Relaxed point defects in LaBN2 (P-1)

Each is one defect in a periodic cell, named by the atoms that it adds and removes. Nearby atoms may have rearranged, and its site needn't be the most stable one. Unless it was free, the lattice is the bulk crystal's, which may come from another functional.

One N vacancy (B24La24N47, charge +3), loosely relaxed in r2SCAN+rVV10:
95
Lattice="6.6661 2.4224 -7.4172 9.5505 -6.2036 -0.011 -0.5816 -9.9704 -7.4185" pbc="T T T"
N 12.542 -11.192 -14.256
B 12.123 -12.408 -13.586
La 10.156 -9.02 -13.343
N 6.033 -8.275 -13.015
B 7.362 -7.713 -12.812
N 12.974 -12.821 -12.441
N 9.025 -10.929 -12.295
N 5.924 -4.983 -11.959
La 13.066 -10.393 -11.692
La 6.638 -10.41 -11.588
N 7.968 -7.807 -11.469
B 12.143 -13.19 -11.258
B 9.165 -6.979 -11.242
B 6.817 -4.375 -11.221
B 9.504 -10.525 -11.002
N 4.121 -9.687 -10.791
N 10.704 -9.702 -10.775
N 7.768 -3.524 -10.785
La 5.398 -7.284 -10.735
La 12.027 -7.17 -10.679
N 12.665 -12.729 -9.989
N 9.642 -6.553 -9.951
N 12.304 -4.771 -9.883
N 8.682 -10.963 -9.838
B 8.407 -3.585 -9.455
B 4.717 -9.799 -9.439
B 11.329 -9.825 -9.444
N 6.063 -9.282 -9.253
N 12.695 -9.341 -9.282
N 9.694 -3.051 -9.252
La 8.466 -8.473 -8.943
La 1.871 -8.437 -8.917
La 5.461 -2.205 -8.892
B 9.502 -11.363 -8.673
B 13.153 -5.18 -8.732
B 6.851 -5.305 -8.52
N 4.039 -10.453 -8.296
N 10.655 -10.493 -8.295
N 6.083 -6.355 -8.311
N 14.267 -4.285 -8.326
N 7.634 -4.211 -8.348
N 12.76 -6.401 -8.057
La 6.622 -11.535 -8.007
La 10.315 -5.35 -7.984
La 7.299 0.859 -8.006
N 9.073 -12.535 -7.925
La 3.625 -5.335 -7.944
La 8.307 -14.679 -6.889
La 5.361 -8.491 -6.834
La 11.962 -8.417 -6.845
N 2.921 -7.363 -6.822
N 9.474 -7.364 -6.833
La 9.021 -2.194 -6.817
N 6.503 -1.195 -6.842
N 1.332 -9.4 -6.517
N 7.936 -9.448 -6.535
N 4.986 -3.288 -6.539
N 11.564 -3.297 -6.545
B 2.488 -8.56 -6.133
B 9.066 -8.567 -6.148
B 6.114 -2.402 -6.149
La 10.139 -11.383 -5.989
La 13.781 -5.333 -5.961
La 7.204 -5.249 -5.794
N 5.93 -10.673 -5.594
N 2.963 -4.471 -5.568
N 9.561 -4.483 -5.576
B 7.285 -10.155 -5.405
B 4.319 -3.95 -5.395
B 10.907 -3.952 -5.385
N 3.344 -8.992 -4.992
N 9.931 -9.005 -5.005
N 6.97 -2.812 -4.994
N 5.972 -7.141 -4.932
N 3.015 -0.966 -4.883
La 3.644 -6.601 -4.188
La 10.183 -6.604 -4.172
N 7.908 -10.288 -4.072
N 4.929 -4.047 -4.053
N 11.499 -4.009 -4.029
B 9.103 -9.453 -3.841
B 6.128 -3.222 -3.826
B 6.463 -6.768 -3.621
B 3.492 -0.524 -3.598
N 7.67 -5.95 -3.397
La 2.456 -3.307 -3.259
La 9.015 -3.358 -3.247
N 9.585 -9.05 -2.544
N 6.611 -2.809 -2.539
N 2.653 -0.933 -2.433
B 8.264 -6.023 -2.044
N 9.591 -5.467 -1.836
La 5.431 -4.696 -1.516
B 3.491 -1.356 -1.274
N 3.077 -2.56 -0.59

One La vacancy (B24La23N48, charge -3), loosely relaxed in r2SCAN+rVV10:
95
Lattice="6.6661 2.4224 -7.4172 9.5505 -6.2036 -0.011 -0.5816 -9.9704 -7.4185" pbc="T T T"
N 12.471 -11.167 -14.278
B 12.069 -12.372 -13.593
La 10.263 -9.09 -13.325
N 6.077 -8.327 -13.113
B 7.37 -7.739 -12.827
N 12.914 -12.797 -12.466
N 15.536 -10.771 -12.367
N 9.088 -10.997 -12.286
N 8.085 -7.955 -11.551
La 13.248 -10.553 -11.513
La 6.64 -10.196 -11.547
B 12.111 -13.213 -11.283
B 9.205 -7.05 -11.3
B 9.532 -10.517 -11.004
B 6.497 -4.326 -11.025
N 4.184 -9.918 -10.816
N 10.735 -9.699 -10.79
N 7.757 -3.562 -10.822
La 12.05 -7.19 -10.692
N 12.369 -12.67 -9.995
N 9.65 -6.583 -10.005
N 12.296 -4.771 -9.851
N 8.681 -10.894 -9.841
N 5.687 -4.702 -9.837
B 8.356 -3.623 -9.477
B 4.74 -9.861 -9.448
B 11.316 -9.781 -9.437
N 9.691 -3.065 -9.291
N 6.088 -9.414 -9.192
N 12.658 -9.243 -9.245
La 8.28 -8.342 -8.965
La 1.84 -8.422 -8.938
La 5.502 -2.268 -8.926
B 9.528 -11.33 -8.698
B 6.541 -5.176 -8.717
B 13.136 -5.165 -8.678
N 4.007 -10.463 -8.288
N 10.661 -10.462 -8.301
N 7.709 -4.312 -8.344
N 14.265 -4.279 -8.307
La 3.739 -5.377 -8.112
N 9.13 -12.554 -8.032
La 6.683 -11.552 -7.967
N 12.728 -6.351 -7.968
La 10.253 -5.34 -8.036
La 7.293 0.879 -8.014
N 6.15 -6.302 -7.894
La 5.368 -8.421 -6.882
La 11.975 -8.433 -6.859
N 2.933 -7.369 -6.862
N 9.49 -7.382 -6.858
N 6.587 -1.212 -6.892
La 8.994 -2.215 -6.828
La 8.346 -14.635 -6.743
N 11.525 -3.286 -6.578
N 7.949 -9.459 -6.535
N 1.317 -9.362 -6.515
N 5.015 -3.232 -6.512
B 2.501 -8.56 -6.164
B 9.088 -8.587 -6.171
B 6.154 -2.359 -6.134
La 10.176 -11.476 -5.953
La 7.156 -5.267 -5.912
La 13.796 -5.267 -5.83
N 5.95 -10.678 -5.58
N 3.026 -4.486 -5.575
N 9.55 -4.504 -5.603
B 7.279 -10.129 -5.387
B 10.902 -4.002 -5.438
B 4.352 -3.926 -5.386
N 3.367 -9.003 -5.036
N 9.936 -9.006 -5.014
N 6.982 -2.744 -4.961
N 5.968 -7.173 -4.895
N 2.994 -1.014 -4.883
La 3.61 -6.623 -4.178
La 10.19 -6.591 -4.182
N 11.543 -4.165 -4.122
N 7.857 -10.135 -4.029
N 4.954 -3.998 -4.035
B 9.096 -9.393 -3.84
B 6.172 -3.196 -3.802
B 6.461 -6.781 -3.603
B 3.509 -0.636 -3.593
N 7.673 -5.98 -3.383
La 2.401 -3.371 -3.263
La 9.025 -3.306 -3.262
N 9.611 -9.01 -2.554
N 6.683 -2.872 -2.496
N 2.636 -0.972 -2.425
B 8.267 -6.02 -2.03
N 9.598 -5.47 -1.848
La 5.431 -4.702 -1.515
B 3.473 -1.374 -1.261
N 3.076 -2.583 -0.571

One B vacancy (B23La24N48, charge -3), loosely relaxed in r2SCAN+rVV10:
95
Lattice="6.6661 2.4224 -7.4172 9.5505 -6.2036 -0.011 -0.5816 -9.9704 -7.4185" pbc="T T T"
N 12.566 -11.193 -14.285
B 12.151 -12.38 -13.574
La 10.222 -9.049 -13.338
N 6.034 -8.268 -12.982
B 7.366 -7.742 -12.79
N 12.992 -12.791 -12.415
N 9.035 -10.905 -12.307
N 6.179 -4.808 -12.335
La 6.643 -10.357 -11.594
La 13.19 -10.382 -11.599
N 7.98 -7.827 -11.444
B 12.174 -13.222 -11.246
B 9.184 -7.013 -11.222
B 9.51 -10.521 -11.009
B 6.46 -4.297 -10.989
N 4.136 -9.787 -10.822
N 10.716 -9.713 -10.787
La 12.084 -7.148 -10.652
N 7.689 -3.467 -10.735
La 5.566 -6.994 -10.519
N 5.424 -4.565 -10.013
N 12.636 -12.821 -9.949
N 8.681 -10.968 -9.856
N 9.664 -6.601 -9.931
N 12.307 -4.744 -9.877
B 4.739 -9.842 -9.477
B 11.313 -9.787 -9.432
B 8.349 -3.512 -9.391
N 9.773 -3.073 -9.356
N 6.09 -9.357 -9.289
N 12.621 -9.198 -9.235
La 8.429 -8.475 -8.898
La 1.852 -8.433 -8.897
La 5.63 -2.419 -8.923
B 9.531 -11.38 -8.709
B 13.112 -5.147 -8.695
N 4.053 -10.494 -8.327
N 10.65 -10.495 -8.311
N 14.27 -4.303 -8.314
N 7.739 -3.862 -8.134
N 9.131 -12.592 -8.026
La 6.675 -11.548 -8.003
N 5.916 -6.621 -8.003
N 12.644 -6.305 -7.97
La 3.82 -5.332 -8.024
La 10.26 -5.294 -8.011
La 7.28 0.846 -7.996
La 11.965 -8.434 -6.869
La 9.029 -2.216 -6.861
La 8.351 -14.636 -6.81
La 5.321 -8.485 -6.835
N 2.838 -7.369 -6.789
N 9.455 -7.39 -6.838
N 6.486 -1.121 -6.745
N 1.374 -9.502 -6.519
N 7.958 -9.499 -6.543
N 11.592 -3.271 -6.536
N 4.994 -3.25 -6.508
La 7.103 -5.318 -6.298
B 9.08 -8.611 -6.154
B 2.472 -8.587 -6.117
B 6.129 -2.368 -6.116
La 10.21 -11.549 -5.953
La 13.787 -5.314 -5.912
N 5.963 -10.731 -5.584
N 3.004 -4.485 -5.568
N 9.604 -4.514 -5.588
B 7.293 -10.17 -5.397
B 10.933 -3.968 -5.401
B 4.332 -3.929 -5.371
N 3.336 -9.009 -4.969
N 9.93 -9.023 -5.006
N 6.992 -2.825 -4.996
N 5.969 -7.146 -4.911
N 2.985 -0.977 -4.893
La 3.608 -6.61 -4.164
La 10.139 -6.612 -4.2
N 11.536 -4.05 -4.053
N 7.869 -10.197 -4.043
N 4.913 -3.974 -4.02
B 9.096 -9.428 -3.829
B 6.159 -3.226 -3.835
B 6.472 -6.727 -3.641
B 3.478 -0.568 -3.605
N 7.678 -5.931 -3.38
La 2.4 -3.366 -3.271
La 8.98 -3.417 -3.313
N 9.596 -9.012 -2.547
N 6.658 -2.831 -2.539
N 2.637 -0.947 -2.435
B 8.268 -6.035 -2.034
N 9.61 -5.505 -1.845
La 5.439 -4.701 -1.531
B 3.487 -1.373 -1.291
N 3.086 -2.572 -0.6

One interstitial N atom (B24La24N49, charge -3), loosely relaxed in r2SCAN+rVV10:
97
Lattice="6.6661 2.4224 -7.4172 9.5505 -6.2036 -0.011 -0.5816 -9.9704 -7.4185" pbc="T T T"
N 12.448 -11.206 -14.297
B 12.1 -12.395 -13.576
La 10.219 -9.032 -13.341
N 6.011 -8.268 -13.027
B 7.352 -7.744 -12.829
N 12.979 -12.787 -12.432
N 9.024 -10.969 -12.315
N 6.335 -5.144 -12.157
La 13.348 -10.301 -11.727
La 6.661 -10.369 -11.577
N 7.972 -7.896 -11.493
B 12.174 -13.213 -11.25
B 9.123 -7.011 -11.234
B 9.516 -10.55 -11.03
B 6.622 -4.445 -10.958
N 4.152 -9.793 -10.834
N 10.736 -9.759 -10.833
N 7.743 -3.502 -10.762
La 12.023 -7.179 -10.745
La 5.486 -7.106 -10.68
N 12.676 -12.849 -9.951
N 8.684 -10.951 -9.851
N 9.576 -6.594 -9.934
N 12.26 -4.758 -9.848
N 5.684 -4.691 -9.807
B 4.729 -9.827 -9.471
B 11.334 -9.819 -9.487
B 8.346 -3.577 -9.421
N 6.057 -9.268 -9.277
N 12.65 -9.254 -9.271
N 9.683 -3.041 -9.241
La 5.445 -2.204 -8.954
La 8.429 -8.477 -8.872
La 1.797 -8.397 -8.893
B 9.616 -11.455 -8.786
B 13.109 -5.181 -8.7
B 6.547 -5.126 -8.672
N 9.395 -12.787 -8.293
N 4.062 -10.512 -8.341
N 10.68 -10.518 -8.344
N 7.692 -4.264 -8.282
N 14.243 -4.303 -8.318
N 12.712 -6.369 -7.985
N 6.15 -6.335 -8.002
La 10.263 -5.354 -8.013
La 3.69 -5.311 -8.035
La 7.303 0.876 -8.008
La 6.665 -11.525 -7.935
La 11.914 -8.457 -6.859
La 8.326 -14.569 -6.83
La 5.36 -8.441 -6.834
N 2.856 -7.359 -6.821
N 9.558 -7.341 -6.823
La 8.999 -2.217 -6.832
N 6.541 -1.182 -6.838
N 1.351 -9.48 -6.548
N 7.775 -9.151 -6.501
N 4.997 -3.255 -6.531
N 11.567 -3.325 -6.534
B 2.453 -8.567 -6.136
B 9.016 -8.52 -6.134
B 6.13 -2.384 -6.15
N 7.933 -11.654 -5.972
La 10.199 -11.708 -5.978
La 7.188 -5.318 -5.918
La 13.771 -5.314 -5.939
N 5.747 -10.52 -5.563
N 3.003 -4.461 -5.575
N 9.57 -4.507 -5.563
B 7.321 -10.299 -5.499
B 10.912 -3.982 -5.384
B 4.331 -3.918 -5.382
N 3.266 -8.957 -4.964
N 9.873 -9.045 -5.022
N 6.974 -2.805 -4.999
N 5.855 -7.064 -4.896
N 2.988 -0.982 -4.904
La 3.558 -6.603 -4.152
La 10.179 -6.639 -4.17
N 7.75 -10.035 -3.962
N 4.915 -3.969 -4.027
N 11.534 -4.046 -4.047
B 9.023 -9.377 -3.833
B 6.158 -3.217 -3.817
B 6.399 -6.744 -3.606
B 3.492 -0.579 -3.615
N 7.643 -5.987 -3.395
La 2.36 -3.387 -3.279
La 9.005 -3.39 -3.25
N 9.598 -8.974 -2.548
N 6.676 -2.86 -2.526
N 2.651 -0.964 -2.45
B 8.243 -6.065 -2.046
N 9.581 -5.546 -1.855
La 5.397 -4.672 -1.509
B 3.494 -1.392 -1.3
N 3.074 -2.589 -0.606

N in place of one La atom (B24La23N49, charge -4), loosely relaxed in r2SCAN+rVV10:
96
Lattice="6.6661 2.4224 -7.4172 9.5505 -6.2036 -0.011 -0.5816 -9.9704 -7.4185" pbc="T T T"
N 12.469 -11.145 -14.295
B 12.088 -12.357 -13.598
La 10.276 -9.078 -13.34
N 6.083 -8.346 -13.104
B 7.369 -7.749 -12.812
N 12.963 -12.775 -12.509
N 15.543 -10.763 -12.361
N 9.136 -10.991 -12.283
La 13.229 -10.535 -11.556
La 6.677 -10.21 -11.548
N 8.085 -7.952 -11.535
B 12.266 -13.307 -11.266
B 9.209 -7.049 -11.292
B 9.565 -10.494 -11.001
B 6.509 -4.319 -11.022
N 10.748 -9.65 -10.784
N 7.776 -3.56 -10.824
La 12.051 -7.193 -10.704
N 11.991 -12.349 -10.055
N 3.538 -7.24 -9.975
N 9.656 -6.574 -10.002
N 12.312 -4.792 -9.862
N 8.715 -10.885 -9.843
N 5.706 -4.69 -9.827
B 4.773 -9.913 -9.47
B 8.383 -3.616 -9.482
B 11.34 -9.76 -9.434
N 9.718 -3.055 -9.302
N 6.116 -9.449 -9.194
N 12.686 -9.23 -9.248
La 8.286 -8.329 -8.956
La 1.768 -8.332 -8.879
La 5.529 -2.265 -8.926
B 9.557 -11.306 -8.692
B 6.578 -5.173 -8.717
B 13.15 -5.174 -8.68
N 4.023 -10.464 -8.296
N 10.67 -10.413 -8.287
N 7.742 -4.305 -8.347
N 14.268 -4.276 -8.32
La 3.772 -5.444 -8.184
N 9.154 -12.529 -8.016
La 6.718 -11.556 -7.975
N 12.742 -6.35 -7.956
La 10.276 -5.334 -8.042
La 7.306 0.877 -8.016
N 6.216 -6.312 -7.903
La 11.997 -8.459 -6.86
La 5.339 -8.403 -6.939
N 9.514 -7.367 -6.85
N 6.629 -1.224 -6.906
N 2.866 -7.311 -6.774
La 9.03 -2.217 -6.836
La 8.355 -14.643 -6.724
N 11.552 -3.28 -6.593
N 1.311 -9.368 -6.492
N 7.949 -9.422 -6.54
N 5.058 -3.241 -6.521
B 9.107 -8.577 -6.172
B 2.479 -8.544 -6.13
B 6.199 -2.371 -6.146
La 10.247 -11.499 -5.967
La 7.198 -5.29 -5.917
La 13.805 -5.278 -5.801
N 5.958 -10.66 -5.599
N 3.065 -4.475 -5.573
N 9.587 -4.492 -5.6
B 7.284 -10.101 -5.399
B 10.959 -4.014 -5.441
B 4.396 -3.93 -5.392
N 3.372 -9.013 -5.034
N 9.957 -9.019 -5.026
N 7.033 -2.755 -4.976
N 5.965 -7.192 -4.918
N 3.015 -1.072 -4.883
La 3.63 -6.62 -4.203
La 10.246 -6.576 -4.191
N 11.648 -4.264 -4.177
N 7.861 -10.114 -4.039
N 5.006 -4.005 -4.042
B 9.113 -9.391 -3.851
B 6.235 -3.215 -3.813
B 6.47 -6.813 -3.626
B 3.549 -0.695 -3.598
N 7.689 -6.028 -3.415
N 4.854 -0.121 -3.428
La 2.428 -3.372 -3.269
La 9.113 -3.287 -3.279
N 9.634 -9.016 -2.564
N 6.764 -2.913 -2.507
N 2.65 -0.963 -2.427
B 8.267 -6.033 -2.057
N 9.585 -5.472 -1.866
La 5.463 -4.72 -1.535
B 3.474 -1.358 -1.261
N 3.067 -2.563 -0.563

N in place of one B atom (B23La24N49, charge +2), relaxed in r2SCAN+rVV10:
96
Lattice="6.6661 2.4224 -7.4172 9.5505 -6.2036 -0.011 -0.5816 -9.9704 -7.4185" pbc="T T T"
N 12.567 -11.169 -14.261
B 12.14 -12.368 -13.574
La 10.214 -9.059 -13.347
N 6.026 -8.255 -13.005
B 7.358 -7.702 -12.803
N 12.985 -12.781 -12.418
N 8.996 -10.932 -12.327
N 6.175 -4.753 -12.186
La 6.633 -10.403 -11.595
La 13.158 -10.377 -11.594
N 7.952 -7.772 -11.452
B 12.139 -13.182 -11.253
B 9.178 -6.988 -11.239
B 9.495 -10.543 -11.034
N 6.588 -4.419 -11.011
N 10.716 -9.751 -10.811
N 4.119 -9.681 -10.788
N 7.726 -3.727 -10.837
La 5.414 -7.244 -10.669
La 12.035 -7.133 -10.683
N 12.633 -12.753 -9.966
N 5.803 -4.783 -9.952
N 8.668 -10.96 -9.864
N 9.679 -6.59 -9.948
N 12.294 -4.734 -9.851
B 11.303 -9.816 -9.459
B 4.719 -9.793 -9.439
B 8.331 -3.658 -9.442
N 6.06 -9.257 -9.254
N 12.646 -9.29 -9.272
N 9.619 -3.052 -9.346
La 8.464 -8.468 -8.927
La 1.861 -8.432 -8.914
La 5.401 -2.17 -8.861
B 9.493 -11.362 -8.7
B 6.586 -5.188 -8.699
B 13.154 -5.165 -8.714
N 4.059 -10.47 -8.301
N 10.627 -10.479 -8.315
N 7.69 -4.32 -8.317
N 14.277 -4.281 -8.315
N 12.776 -6.396 -8.052
N 9.075 -12.543 -7.966
La 6.626 -11.529 -8.014
N 6.071 -6.33 -8.04
La 3.648 -5.336 -7.972
La 10.276 -5.335 -8.004
La 7.306 0.867 -7.997
La 8.323 -14.646 -6.894
La 5.379 -8.442 -6.833
La 11.948 -8.403 -6.84
N 2.915 -7.362 -6.817
N 9.479 -7.368 -6.824
La 8.993 -2.213 -6.849
N 6.512 -1.175 -6.809
N 7.951 -9.459 -6.525
N 1.343 -9.416 -6.517
N 4.968 -3.257 -6.53
N 11.578 -3.259 -6.544
B 2.495 -8.568 -6.134
B 9.076 -8.573 -6.135
B 6.112 -2.393 -6.135
La 10.166 -11.414 -5.984
La 7.19 -5.298 -5.916
La 13.781 -5.306 -5.945
N 5.958 -10.696 -5.572
N 2.962 -4.47 -5.569
N 9.576 -4.479 -5.599
B 7.306 -10.174 -5.395
B 4.313 -3.943 -5.392
B 10.913 -3.937 -5.402
N 3.348 -9.009 -4.994
N 9.937 -9 -4.99
N 6.969 -2.828 -5.001
N 5.983 -7.176 -4.89
N 3.008 -0.952 -4.879
La 3.644 -6.602 -4.203
La 10.174 -6.585 -4.185
N 7.943 -10.323 -4.064
N 4.921 -4.044 -4.052
N 11.506 -4.011 -4.049
B 9.127 -9.469 -3.826
B 6.132 -3.236 -3.832
B 6.47 -6.754 -3.601
B 3.489 -0.515 -3.593
N 7.681 -5.951 -3.388
La 8.992 -3.372 -3.27
La 2.454 -3.278 -3.254
N 9.609 -9.069 -2.528
N 6.61 -2.815 -2.544
N 2.657 -0.928 -2.425
B 8.269 -6.018 -2.037
N 9.598 -5.463 -1.826
La 5.4 -4.672 -1.506
B 3.506 -1.365 -1.278
N 3.102 -2.583 -0.611

La in place of one N atom (B24La25N47, charge +4), relaxed in r2SCAN+rVV10:
96
Lattice="6.6661 2.4224 -7.4172 9.5505 -6.2036 -0.011 -0.5816 -9.9704 -7.4185" pbc="T T T"
N 12.495 -11.127 -14.223
B 12.09 -12.352 -13.56
La 10.19 -9.173 -13.337
N 5.985 -8.247 -13.009
B 7.33 -7.738 -12.836
N 12.942 -12.791 -12.423
N 9.041 -11.024 -12.36
N 6.034 -4.82 -12.237
La 13.238 -10.398 -11.615
La 6.629 -10.288 -11.604
N 7.97 -7.906 -11.504
B 12.109 -13.201 -11.255
B 9.113 -7.01 -11.239
B 9.567 -10.698 -11.082
B 6.537 -4.377 -10.968
N 10.724 -9.81 -10.817
N 4.206 -9.675 -10.765
La 5.4 -7.145 -10.784
N 7.762 -3.602 -10.768
La 12.025 -7.222 -10.653
N 12.627 -12.801 -9.963
N 8.745 -11.108 -9.903
N 9.593 -6.665 -9.919
N 5.682 -4.739 -9.765
B 11.363 -9.915 -9.472
B 8.388 -3.661 -9.452
B 4.746 -9.688 -9.394
N 12.646 -9.298 -9.269
N 9.714 -3.112 -9.264
La 8.816 -8.807 -9.224
N 6.036 -8.991 -9.072
La 1.775 -8.399 -8.924
La 5.44 -2.145 -8.905
B 13.139 -5.185 -8.849
B 9.581 -11.514 -8.722
B 6.443 -4.945 -8.574
N 14.218 -4.277 -8.406
N 10.699 -10.614 -8.346
N 4.068 -10.448 -8.302
N 7.708 -4.349 -8.279
N 12.719 -6.38 -8.138
N 9.128 -12.664 -8.008
La 6.647 -11.539 -7.964
La 3.647 -5.318 -8.017
La 10.33 -5.317 -8.007
La 7.301 0.923 -8.038
La 7.364 -7.219 -7.252
La 8.284 -14.65 -6.862
N 9.621 -7.549 -6.919
La 9.006 -2.181 -6.914
La 4.914 -8.675 -6.75
La 12.035 -8.424 -6.824
N 2.768 -7.324 -6.766
N 6.472 -1.053 -6.826
N 11.551 -3.263 -6.553
N 8.026 -9.511 -6.534
N 1.272 -9.422 -6.534
N 4.951 -3.138 -6.488
B 9.243 -8.754 -6.16
B 2.335 -8.525 -6.095
B 6.018 -2.193 -6.099
La 13.761 -5.285 -6.011
La 10.211 -11.623 -5.921
La 7.023 -4.757 -5.75
N 5.925 -10.639 -5.576
N 3.013 -4.486 -5.58
N 9.536 -4.485 -5.627
B 7.282 -10.13 -5.386
B 4.303 -3.879 -5.367
B 10.875 -3.931 -5.411
N 6.101 -7.035 -5.166
N 10.025 -9.093 -4.989
N 3.246 -8.969 -4.969
N 6.843 -2.579 -4.9
N 3.057 -0.906 -4.888
La 10.202 -6.59 -4.189
La 3.61 -6.548 -4.173
N 7.88 -10.195 -4.05
N 11.458 -4.006 -4.053
N 4.913 -3.97 -4.018
B 9.13 -9.442 -3.837
B 6.512 -6.736 -3.779
B 6.04 -3.068 -3.729
B 3.554 -0.496 -3.592
N 7.663 -5.888 -3.466
La 8.97 -3.418 -3.255
La 2.431 -3.33 -3.234
N 5.674 -7.238 -2.654
N 9.606 -9 -2.557
N 6.572 -2.756 -2.45
N 2.696 -0.914 -2.443
B 8.239 -6.021 -2.104
N 9.577 -5.503 -1.893
La 5.449 -4.701 -1.511
B 3.519 -1.349 -1.293
N 3.097 -2.557 -0.605
